Relaxed structures from a DFT study of these cases:
- an O vacancy with 2 La in place of Hf and Zr beside it near the interface of orthorhombic Hf0.5Zr0.5O2(100) on amorphous SiO2
- an O vacancy near the interface of orthorhombic Hf0.5Zr0.5O2(100) on amorphous SiO2

They can include metastable forms and reference structures, such as a clean host or a free molecule. Learned potentials proposed many of the starting structures, and made any amorphous part.

A periodic cell (Hf24La2O173Si37Zr24, charge -1, net moment 1 μB), relaxed in r2SCAN:
260
Lattice="11.3069 0 0 0.0483 11.343 0 0 0 25.8547" pbc="T T T"
O 11.183 10.3 0.03
O 6.732 1.111 0.138
O 2.876 6.034 0.136
O 4.947 7.685 0.214
O 7.273 8.886 0.225
O 9.314 1.94 0.293
O 0.359 6.825 0.272
O 4.885 4.169 0.361
O 2.446 10.95 0.353
Hf 1.098 5.021 0.948
Zr 2.411 1.885 0.951
Zr 9.11 4.175 0.95
Hf 3.563 9.331 1.032
Zr 11.293 8.635 1.187
Hf 5.906 2.833 1.339
Zr 4.643 5.874 1.294
Zr 6.833 10.737 1.26
Hf 10.464 0.656 1.439
Hf 8.228 7.447 1.38
O 4.25 1.652 1.743
O 8.797 10.796 1.718
O 10.913 3.745 1.821
O 6.599 6.247 1.826
O 1.868 8.49 1.84
O 7.679 3.377 2.412
O 2.019 3.467 2.405
O 5.298 10.14 2.363
O 0.935 1.146 2.452
O 9.896 7.983 2.544
O 3.175 5.644 2.637
O 8.893 5.667 2.566
O 4.157 7.969 2.638
O 6.481 1.075 2.713
O 11.036 10.286 2.677
O 0.682 6.198 2.905
O 7.473 8.749 2.924
O 5.272 4.11 2.956
O 3 10.786 3.019
O 9.787 1.673 3.098
Zr 4.59 0.576 3.61
Zr 0.255 2.914 3.62
Zr 7.057 5.188 3.645
Zr 2.42 7.398 3.616
Zr 9.27 9.759 3.722
Hf 5.645 8.663 3.945
Hf 7.943 1.877 4.009
Hf 3.415 4.146 4.007
Hf 10.299 6.368 4.016
Hf 1.252 10.948 3.985
O 3.472 2.058 4.406
O 5.811 6.602 4.427
O 10.324 4.305 4.495
O 1.23 8.857 4.471
O 8.089 11.166 4.493
O 0.499 1.355 5.036
O 7.289 3.628 5.038
O 9.572 8.166 5.049
O 5.057 10.407 5.002
O 2.739 5.888 5.107
O 1.668 3.631 5.205
O 8.464 5.906 5.202
O 3.94 8.154 5.24
O 6.185 1.365 5.282
O 10.713 10.46 5.269
O 6.97 8.885 5.635
O 4.683 4.332 5.666
O 0.167 6.59 5.708
O 2.453 11.148 5.71
O 9.155 2.079 5.753
Zr 2.288 1.879 6.293
Zr 9.108 4.158 6.304
Zr 4.564 6.423 6.272
Zr 0.072 8.716 6.286
Zr 6.862 10.963 6.274
Hf 10.363 0.71 6.642
Hf 5.86 2.954 6.625
Hf 8.128 7.522 6.599
Hf 3.631 9.752 6.611
Hf 1.347 5.21 6.661
O 4.152 1.782 7.072
O 6.427 6.335 7.062
O 1.929 8.593 7.09
O 8.69 10.886 7.149
O 10.943 4.03 7.152
O 0.822 1.23 7.637
O 5.398 10.299 7.612
O 7.623 3.515 7.7
O 3.137 5.744 7.684
O 9.905 8.04 7.652
O 8.784 5.781 7.825
O 4.272 8.054 7.848
O 11.056 10.31 7.835
O 6.526 1.243 7.908
O 2.001 3.482 7.897
O 5.232 4.076 8.337
O 7.507 8.617 8.324
O 0.743 6.304 8.35
O 3.029 10.866 8.381
O 9.751 1.812 8.454
Zr 4.753 0.707 8.89
Zr 6.929 5.327 8.881
Zr 2.511 7.518 8.893
Zr 9.236 9.832 8.936
Zr 0.209 2.966 8.989
Hf 10.2 6.52 9.196
Hf 1.182 10.906 9.241
Hf 7.905 2.006 9.334
Hf 3.436 4.171 9.302
Hf 5.677 8.764 9.289
O 1.158 8.78 9.598
O 3.587 2.127 9.731
O 5.636 6.647 9.669
O 10.234 4.413 9.801
O 8.156 11.322 9.889
O 0.611 1.333 10.197
O 5.145 10.546 10.206
O 2.744 5.958 10.285
O 9.6 8.241 10.268
O 7.189 3.857 10.371
O 8.38 6.099 10.397
O 10.719 10.421 10.376
O 6.126 1.55 10.577
O 1.564 3.782 10.574
O 3.92 8.298 10.577
O 6.939 8.913 10.946
O 11.287 6.609 11.024
O 4.615 4.328 11.062
O 8.882 2.366 11.177
O 2.102 10.633 11.21
Zr 8.97 4.385 11.452
Zr 4.44 6.501 11.477
Zr 0.217 8.754 11.47
La 2.445 1.649 11.641
Zr 6.747 10.949 11.621
Hf 1.264 5.412 11.854
Hf 8.243 7.657 11.889
La 10.057 0.583 11.967
Hf 5.912 3.06 12.021
O 6.376 6.423 12.17
O 1.878 8.097 12.309
O 10.839 4.027 12.494
Hf 3.325 9.547 12.519
O 8.392 10.711 12.568
O 3.074 5.74 12.913
O 9.975 8.162 12.905
O 8.748 5.832 13.023
O 6.07 1.217 13.072
O 3.478 0.407 13.228
O 7.383 3.824 13.247
O 5.376 10.21 13.163
O 11.219 10.225 13.163
O 4.6 7.738 13.273
Si 0.232 2.943 13.42
O 4.368 3.131 13.434
O 1.817 3.235 13.515
Si 6.101 7.238 13.611
O 7.332 8.231 13.639
Si 4.962 0.305 13.863
O 0.863 5.732 13.872
Si 10.441 9.157 14.107
Si 7.767 5.156 14.15
Si 2.354 5.987 14.411
O 2.675 9.63 14.394
Si 3.189 3.364 14.478
O 6.43 5.988 14.641
O 10.814 2.338 14.694
O 0.286 8.469 15.008
O 9.27 9.565 15.164
O 3.031 4.757 15.253
O 2.547 7.237 15.404
Si 1.849 8.703 15.384
O 4.987 0.56 15.492
O 8.645 4.951 15.501
O 2.967 2.171 15.55
O 0.37 0.141 15.981
Si 11.022 1.6 16.14
Si 4.243 1.688 16.413
O 9.437 7.313 16.505
O 9.506 1.394 16.641
O 5.14 3.057 16.552
Si 9.383 5.721 16.729
Si 9.186 8.914 16.651
O 1.732 9.392 16.879
O 10.803 4.972 16.979
O 0.537 2.612 17.101
Si 0.513 10.401 17.216
O 7.569 2.996 17.353
O 7.749 9.158 17.421
O 10.399 9.63 17.481
Si 6.107 3.513 17.765
O 3.809 1.274 17.929
Si 8.747 2.064 17.895
Si 11.126 3.756 18.014
O 6.146 5.092 18.14
O 8.688 5.471 18.159
O 0.718 0.023 18.504
O 9.835 2.992 18.668
O 8.123 0.871 18.764
Si 7.078 8.876 18.894
Si 7.37 5.753 19.014
O 5.64 2.703 19.083
O 0.717 4.285 19.229
O 7.324 7.331 19.244
O 5.475 9.036 19.21
Si 4.347 1.787 19.39
O 1.274 6.862 19.639
O 7.82 9.866 19.937
O 0.644 9.37 20.011
Si 0.325 10.935 20.002
Si 8.508 11.316 20.058
O 4.824 0.508 20.226
O 10.077 11.154 20.241
Si 1.165 5.386 20.305
O 3.348 2.611 20.386
O 3.119 8.63 20.421
O 7.492 5.038 20.451
Si 1.568 8.186 20.534
Si 4.717 8.741 20.636
O 2.631 5.048 20.857
O 1.035 0.441 21.125
O 5.082 4.378 21.175
O 7.938 0.779 21.327
Si 3.582 3.885 21.404
O 5.268 7.396 21.353
O 0.195 5.475 21.61
Si 6.58 4.581 21.703
Si 4.715 0.111 21.798
O 5.047 9.875 21.751
O 1.037 7.91 22.04
O 7.174 3.188 22.236
O 3.272 0.403 22.39
Si 7.232 1.604 22.483
Si 1.703 0.664 22.567
O 5.761 0.968 22.681
Si 0.454 6.582 22.788
O 6.512 5.71 22.864
Si 5.5 6.982 22.909
O 3.387 3.678 23.003
O 1.406 2.155 23.123
O 4.102 6.67 23.636
O 10.406 6.753 23.644
O 6.211 8.185 23.749
O 1.208 10.946 23.669
O 8.146 1.42 23.805
O 1.633 6.204 23.809
Si 2.509 2.878 24.121
Si 2.829 6.957 24.637
O 3.304 1.759 24.949
O 2.675 8.494 25.107
Si 5.891 8.701 25.235
Si 7.942 1.948 25.295
Si 10.2 6.476 25.251
Si 1.131 11.132 25.261
O 1.867 3.623 25.463
O 10.69 4.834 25.517
O 7.443 3.452 25.62
O 5.213 10.131 25.582
O 0.587 1.26 25.771
O 8.644 5.942 25.794
O 9.695 8.022 25.83

A periodic cell (Hf24La2O173Si37Zr24, charge -1, net moment 1 μB), relaxed in r2SCAN:
260
Lattice="11.3069 0 0 0.0483 11.343 0 0 0 25.8547" pbc="T T T"
O 11.177 10.286 0.02
O 6.73 1.099 0.116
O 2.869 6.025 0.123
O 4.941 7.68 0.22
O 7.268 8.876 0.232
O 9.312 1.921 0.275
O 4.89 4.164 0.347
O 0.355 6.813 0.262
O 2.438 10.94 0.347
Zr 2.405 1.871 0.95
Zr 9.105 4.158 0.937
Hf 1.095 5.01 0.94
Hf 3.559 9.332 1.041
Zr 11.29 8.623 1.179
Zr 6.83 10.733 1.25
Hf 5.905 2.82 1.319
Zr 4.636 5.863 1.285
Hf 10.46 0.641 1.427
Hf 8.224 7.433 1.38
O 4.249 1.644 1.735
O 8.793 10.781 1.708
O 10.907 3.739 1.813
O 6.59 6.239 1.826
O 1.865 8.477 1.835
O 0.929 1.135 2.441
O 7.672 3.366 2.396
O 2.014 3.456 2.399
O 5.3 10.127 2.359
O 9.895 7.971 2.538
O 3.168 5.631 2.626
O 8.884 5.654 2.566
O 4.149 7.959 2.645
O 6.479 1.064 2.695
O 11.033 10.273 2.665
O 5.268 4.099 2.946
O 0.676 6.189 2.9
O 7.471 8.726 2.93
O 3 10.777 2.997
O 9.781 1.665 3.08
Zr 4.594 0.565 3.599
Zr 0.249 2.907 3.61
Zr 7.05 5.178 3.64
Zr 2.411 7.383 3.613
Zr 9.263 9.746 3.712
Hf 5.641 8.648 3.945
Hf 7.94 1.867 3.994
Hf 3.414 4.136 4.001
Hf 10.291 6.36 4.013
Hf 1.252 10.938 3.97
O 3.47 2.048 4.396
O 5.809 6.585 4.437
O 10.322 4.299 4.495
O 1.234 8.85 4.464
O 8.084 11.156 4.48
O 0.497 1.343 5.019
O 7.285 3.618 5.033
O 9.562 8.156 5.044
O 5.052 10.395 4.99
O 2.739 5.875 5.1
O 1.657 3.625 5.188
O 8.456 5.897 5.213
O 10.712 10.445 5.247
O 6.177 1.355 5.262
O 3.942 8.139 5.251
O 6.959 8.871 5.636
O 9.155 2.079 5.721
O 4.681 4.315 5.671
O 0.168 6.587 5.698
O 2.455 11.139 5.694
Zr 2.297 1.874 6.273
Zr 9.104 4.153 6.299
Zr 4.556 6.406 6.276
Zr 0.065 8.712 6.272
Zr 6.853 10.954 6.27
Hf 10.354 0.698 6.607
Hf 5.874 2.934 6.618
Hf 8.108 7.521 6.608
Hf 3.624 9.746 6.609
Hf 1.344 5.202 6.659
O 4.155 1.785 7.072
O 6.417 6.325 7.099
O 1.918 8.59 7.083
O 8.685 10.874 7.122
O 10.928 4.047 7.172
O 0.815 1.223 7.614
O 9.885 8.065 7.641
O 5.391 10.282 7.6
O 7.638 3.511 7.714
O 3.135 5.714 7.668
O 2 3.453 7.846
O 8.79 5.774 7.848
O 11.057 10.314 7.822
O 6.535 1.227 7.883
O 4.235 8.037 7.869
O 0.742 6.347 8.334
O 7.484 8.607 8.337
O 9.735 1.808 8.368
O 5.277 4.032 8.354
O 3.027 10.86 8.366
Zr 4.761 0.678 8.891
Zr 6.942 5.322 8.911
Zr 2.466 7.529 8.883
Zr 9.247 9.869 8.94
Zr 0.185 2.906 8.95
Hf 3.473 4.09 9.249
Hf 10.166 6.623 9.198
Hf 1.174 10.938 9.23
Hf 7.913 1.994 9.33
Hf 5.657 8.712 9.298
O 1.164 8.839 9.607
O 3.58 2.067 9.739
O 5.576 6.579 9.696
O 8.142 11.323 9.887
O 10.543 4.593 9.959
O 0.601 1.337 10.191
O 2.741 5.894 10.224
O 5.147 10.515 10.209
O 9.552 8.311 10.272
O 1.639 3.652 10.404
O 7.248 3.831 10.418
O 8.423 6.106 10.403
O 10.692 10.521 10.388
O 6.102 1.558 10.549
O 3.878 8.238 10.668
O 9.216 2.47 10.92
O 11.328 6.799 10.956
O 6.78 8.752 10.962
O 4.579 4.274 11.097
O 2.117 10.684 11.191
Zr 9.036 4.433 11.447
Hf 1.101 5.282 11.393
Zr 4.41 6.403 11.496
Zr 0.174 8.873 11.479
Zr 6.738 10.85 11.63
La 2.374 1.647 11.672
Hf 5.981 2.986 12.017
Hf 8.213 7.818 12.031
La 9.71 0.546 12.065
O 6.358 6.246 12.18
O 8.435 10.013 12.34
O 1.789 8.305 12.402
Hf 3.294 9.575 12.482
O 11.009 4.132 12.574
O 2.361 5.787 12.906
O 8.787 5.812 13.041
O 10.082 8.072 12.975
O 6.128 1.11 13.103
O 3.51 0.386 13.204
O 7.606 3.664 13.213
O 5.364 10.109 13.201
O 11.105 10.326 13.185
O 4.462 3.052 13.405
O 4.519 7.324 13.41
O 1.88 3.169 13.559
Si 6.07 6.931 13.672
O 7.206 8.035 13.783
Si 4.975 0.222 13.879
Si 0.394 3.756 13.981
Si 10.422 9.181 14.111
Si 7.907 5.006 14.158
Si 3.295 3.327 14.44
O 2.801 9.572 14.454
O 10.961 2.457 14.607
Si 2.208 5.854 14.551
O 6.503 5.683 14.666
O 0.732 5.107 14.796
O 0.284 8.582 15.037
O 3.314 4.795 15.098
O 9.209 9.545 15.144
O 2.338 7.165 15.447
Si 1.856 8.728 15.403
O 4.985 0.51 15.507
O 8.842 4.873 15.491
O 3.032 2.203 15.572
O 0.363 0.207 15.956
Si 11.068 1.696 16.061
Si 4.278 1.654 16.435
O 9.529 1.543 16.522
O 9.445 7.306 16.51
O 5.21 2.992 16.59
Si 9.163 8.906 16.642
Si 9.418 5.717 16.771
O 1.724 9.454 16.887
O 0.576 2.683 17.06
O 10.834 5.052 17.186
Si 0.482 10.454 17.188
O 7.734 9.133 17.427
O 10.371 9.667 17.439
O 7.605 2.994 17.452
Si 6.125 3.467 17.833
O 3.798 1.258 17.942
Si 8.82 2.056 17.878
Si 11.182 3.748 18.078
O 8.608 5.456 18.127
O 6.095 5.044 18.219
O 0.624 0.076 18.493
O 8.297 0.771 18.68
O 9.904 2.945 18.699
Si 7.068 8.862 18.904
Si 7.337 5.739 19.041
O 5.66 2.622 19.129
O 5.466 9.018 19.222
O 0.807 4.197 19.3
O 7.31 7.318 19.263
Si 4.332 1.748 19.412
O 1.29 6.817 19.636
O 0.721 9.362 19.908
O 7.807 9.863 19.939
Si 0.338 10.912 19.995
Si 8.555 11.284 20.046
O 4.762 0.444 20.229
Si 1.207 5.354 20.336
O 3.357 2.601 20.408
O 10.098 11.045 20.356
O 7.514 5.037 20.48
Si 1.571 8.16 20.509
O 3.132 8.572 20.458
Si 4.726 8.708 20.654
O 2.679 5.06 20.9
O 1.087 0.404 21.104
O 7.943 0.842 21.235
O 5.116 4.344 21.194
Si 3.611 3.873 21.427
O 5.298 7.367 21.361
O 0.215 5.453 21.621
Si 6.606 4.57 21.732
Si 4.716 0.074 21.808
O 5.055 9.839 21.773
O 0.966 7.926 21.997
O 7.207 3.186 22.273
O 3.291 0.373 22.438
Si 7.256 1.593 22.455
Si 1.718 0.641 22.563
O 5.788 0.947 22.643
Si 0.438 6.592 22.776
O 6.523 5.694 22.896
Si 5.513 6.967 22.924
O 3.407 3.663 23.022
O 1.422 2.138 23.109
O 4.109 6.666 23.641
O 10.391 6.741 23.636
O 1.196 10.932 23.66
O 8.158 1.372 23.782
O 1.633 6.244 23.786
O 6.22 8.174 23.76
Si 2.512 2.861 24.122
Si 2.83 6.963 24.634
O 3.304 1.744 24.955
O 2.678 8.497 25.108
Si 10.192 6.463 25.244
Si 5.887 8.692 25.241
Si 7.946 1.926 25.268
Si 1.125 11.119 25.252
O 1.862 3.61 25.456
O 10.686 4.822 25.506
O 7.448 3.432 25.591
O 5.211 10.124 25.58
O 0.582 1.248 25.761
O 8.638 5.927 25.793
O 9.688 8.008 25.825

A periodic cell (Hf24La2O173Si37Zr24, charge -2), relaxed in r2SCAN:
260
Lattice="11.3069 0 0 0.0483 11.343 0 0 0 25.8547" pbc="T T T"
O 11.191 10.293 0.03
O 6.74 1.094 0.107
O 2.868 6.027 0.125
O 9.318 1.906 0.24
O 4.934 7.69 0.218
O 7.267 8.885 0.221
O 4.903 4.175 0.342
O 0.357 6.82 0.252
O 2.456 10.955 0.362
Zr 9.104 4.16 0.933
Hf 1.091 5.019 0.95
Zr 2.412 1.891 0.951
Hf 3.561 9.335 1.05
Zr 11.292 8.626 1.182
Hf 5.916 2.827 1.317
Zr 4.64 5.869 1.289
Zr 6.837 10.739 1.264
Hf 10.464 0.657 1.437
Hf 8.228 7.444 1.375
O 4.254 1.659 1.735
O 8.799 10.796 1.712
O 10.906 3.734 1.808
O 6.593 6.256 1.817
O 1.863 8.491 1.843
O 7.678 3.378 2.388
O 2.019 3.475 2.394
O 5.3 10.148 2.371
O 0.935 1.152 2.451
O 9.893 7.987 2.538
O 3.176 5.654 2.635
O 8.888 5.67 2.558
O 6.484 1.082 2.701
O 4.151 7.984 2.651
O 11.035 10.29 2.677
O 5.274 4.118 2.935
O 0.676 6.2 2.892
O 7.473 8.754 2.92
O 3.002 10.795 3.02
O 9.78 1.679 3.083
Zr 4.595 0.584 3.615
Zr 0.255 2.924 3.621
Zr 7.055 5.199 3.643
Zr 2.419 7.408 3.631
Zr 9.27 9.766 3.729
Hf 7.943 1.884 4.012
Hf 3.423 4.159 4.011
Hf 10.296 6.377 4.018
Hf 5.648 8.676 3.961
Hf 1.252 10.958 3.993
O 3.482 2.072 4.405
O 5.817 6.614 4.423
O 10.321 4.314 4.482
O 1.236 8.871 4.473
O 8.088 11.175 4.491
O 0.498 1.37 5.035
O 7.29 3.639 5.024
O 5.057 10.424 5.012
O 2.747 5.902 5.106
O 9.573 8.18 5.052
O 1.668 3.649 5.189
O 8.469 5.918 5.205
O 6.187 1.377 5.284
O 3.946 8.17 5.254
O 10.72 10.471 5.279
O 6.971 8.901 5.641
O 9.159 2.091 5.741
O 4.688 4.347 5.66
O 0.178 6.61 5.693
O 2.455 11.167 5.712
Zr 2.288 1.901 6.298
Zr 9.104 4.172 6.308
Zr 4.573 6.442 6.291
Zr 0.07 8.736 6.307
Zr 6.862 10.981 6.298
Hf 5.859 2.967 6.64
Hf 8.132 7.543 6.622
Hf 3.63 9.777 6.636
Hf 10.361 0.725 6.659
Hf 1.356 5.234 6.662
O 4.14 1.809 7.097
O 10.947 4.059 7.134
O 6.434 6.351 7.066
O 1.929 8.613 7.095
O 8.695 10.903 7.147
O 0.825 1.258 7.649
O 5.397 10.325 7.631
O 7.627 3.533 7.693
O 3.142 5.771 7.682
O 9.914 8.059 7.661
O 8.786 5.803 7.839
O 6.504 1.274 7.915
O 2.014 3.501 7.865
O 4.278 8.081 7.861
O 11.059 10.342 7.867
O 5.241 4.097 8.335
O 0.746 6.335 8.34
O 7.516 8.641 8.327
O 9.746 1.834 8.432
O 3.018 10.888 8.398
Zr 4.732 0.736 8.941
Zr 6.944 5.34 8.908
Zr 2.507 7.559 8.911
Zr 0.212 2.99 8.97
Zr 9.25 9.875 8.982
Hf 10.212 6.539 9.216
Hf 7.909 2.014 9.343
Hf 3.438 4.188 9.304
Hf 5.696 8.804 9.304
Hf 1.173 10.961 9.306
O 1.165 8.834 9.627
O 5.674 6.694 9.671
O 3.577 2.147 9.82
O 10.247 4.43 9.789
O 8.094 11.325 9.836
O 0.569 1.399 10.237
O 5.156 10.572 10.232
O 2.747 5.982 10.267
O 9.613 8.262 10.279
O 7.209 3.872 10.374
O 8.415 6.099 10.429
O 10.7 10.494 10.444
O 1.584 3.804 10.478
O 6.134 1.58 10.584
O 3.914 8.331 10.56
O 4.633 4.4 11.033
O 11.324 6.626 11.028
O 6.981 8.957 10.962
O 8.887 2.354 11.168
O 2.103 10.736 11.229
Zr 9.034 4.37 11.491
Zr 4.44 6.55 11.461
Zr 0.199 8.808 11.496
Zr 6.792 11.003 11.64
La 2.331 1.779 11.755
Hf 1.244 5.339 11.829
Hf 8.25 7.653 11.895
Hf 5.903 3.105 12.012
La 10.176 0.763 12.188
O 6.378 6.461 12.168
O 10.892 3.966 12.437
O 1.877 8.242 12.352
Hf 3.322 9.641 12.548
O 8.451 10.871 12.567
O 3.036 5.832 12.86
O 9.965 8.177 12.924
O 6.085 1.287 13.081
O 8.757 5.829 13.068
O 3.501 0.466 13.193
O 11.209 10.23 13.19
O 5.405 10.273 13.192
O 7.36 3.848 13.267
O 4.602 7.792 13.266
O 4.307 3.187 13.361
O 1.737 3.437 13.472
Si 6.099 7.279 13.607
O 7.338 8.264 13.633
O 0.843 5.852 13.835
Si 4.974 0.376 13.859
Si 0.018 3.78 14.107
Si 10.432 9.167 14.134
O 11.167 1.889 14.228
Si 7.75 5.172 14.185
Si 3.111 3.477 14.394
Si 2.357 6.096 14.367
O 2.676 9.738 14.44
O 6.41 6.029 14.637
O 0.285 8.503 15.04
O 3.05 4.872 15.2
O 9.252 9.555 15.189
O 2.554 7.327 15.377
Si 1.844 8.788 15.408
O 4.97 0.652 15.483
O 2.967 2.29 15.493
O 8.55 4.973 15.588
Si 11.074 1.58 15.827
O 0.308 0.067 15.998
O 9.507 1.577 16.297
Si 4.216 1.797 16.375
O 9.418 7.301 16.534
O 5.149 3.129 16.582
Si 9.165 8.896 16.672
Si 9.382 5.71 16.776
O 0.552 2.597 16.865
O 1.706 9.411 16.934
O 10.827 5.023 17.02
Si 0.459 10.403 17.258
O 7.576 2.936 17.386
O 7.716 9.133 17.424
O 10.359 9.602 17.532
Si 8.845 2.02 17.7
Si 6.139 3.497 17.805
O 3.748 1.362 17.882
Si 11.199 3.693 17.877
O 6.193 5.068 18.219
O 8.727 5.453 18.23
O 0.614 0.05 18.542
O 8.396 0.722 18.546
O 9.922 2.908 18.525
Si 7.06 8.864 18.899
O 5.65 2.654 19.101
O 0.78 4.172 19.148
Si 7.413 5.751 19.079
O 5.446 8.955 19.181
O 7.375 7.338 19.295
Si 4.311 1.786 19.356
O 1.184 6.785 19.577
O 7.723 9.939 19.918
O 0.698 9.346 19.962
Si 0.302 10.894 20.035
Si 8.546 11.327 19.974
O 4.721 0.45 20.145
Si 1.14 5.299 20.239
O 3.354 2.612 20.39
O 3.103 8.458 20.371
O 10.055 11.008 20.38
O 7.517 5.058 20.531
Si 1.532 8.096 20.472
Si 4.684 8.658 20.6
O 2.621 5.045 20.815
O 1.033 0.402 21.142
O 7.95 0.978 21.11
O 5.075 4.406 21.171
Si 3.577 3.898 21.39
O 5.29 7.359 21.354
O 0.194 5.38 21.575
Si 4.684 0.068 21.722
Si 6.56 4.594 21.745
O 4.951 9.823 21.695
O 0.977 7.839 21.973
O 7.108 3.194 22.3
O 3.288 0.423 22.392
Si 7.241 1.6 22.396
Si 1.714 0.654 22.572
O 5.811 0.871 22.553
Si 0.434 6.51 22.745
O 6.482 5.705 22.922
Si 5.484 6.987 22.924
O 3.368 3.692 22.989
O 1.406 2.145 23.123
O 4.075 6.694 23.63
O 10.392 6.696 23.615
O 8.133 1.372 23.736
O 6.188 8.204 23.748
O 1.234 10.933 23.678
O 1.619 6.194 23.785
Si 2.507 2.881 24.115
Si 2.798 6.959 24.633
O 3.313 1.77 24.944
O 2.647 8.492 25.114
Si 7.947 1.918 25.237
Si 10.196 6.462 25.234
Si 5.878 8.707 25.242
Si 1.142 11.125 25.269
O 1.862 3.622 25.456
O 10.689 4.825 25.51
O 7.457 3.426 25.576
O 5.201 10.134 25.592
O 0.596 1.255 25.768
O 8.64 5.932 25.788
O 9.693 8.011 25.811
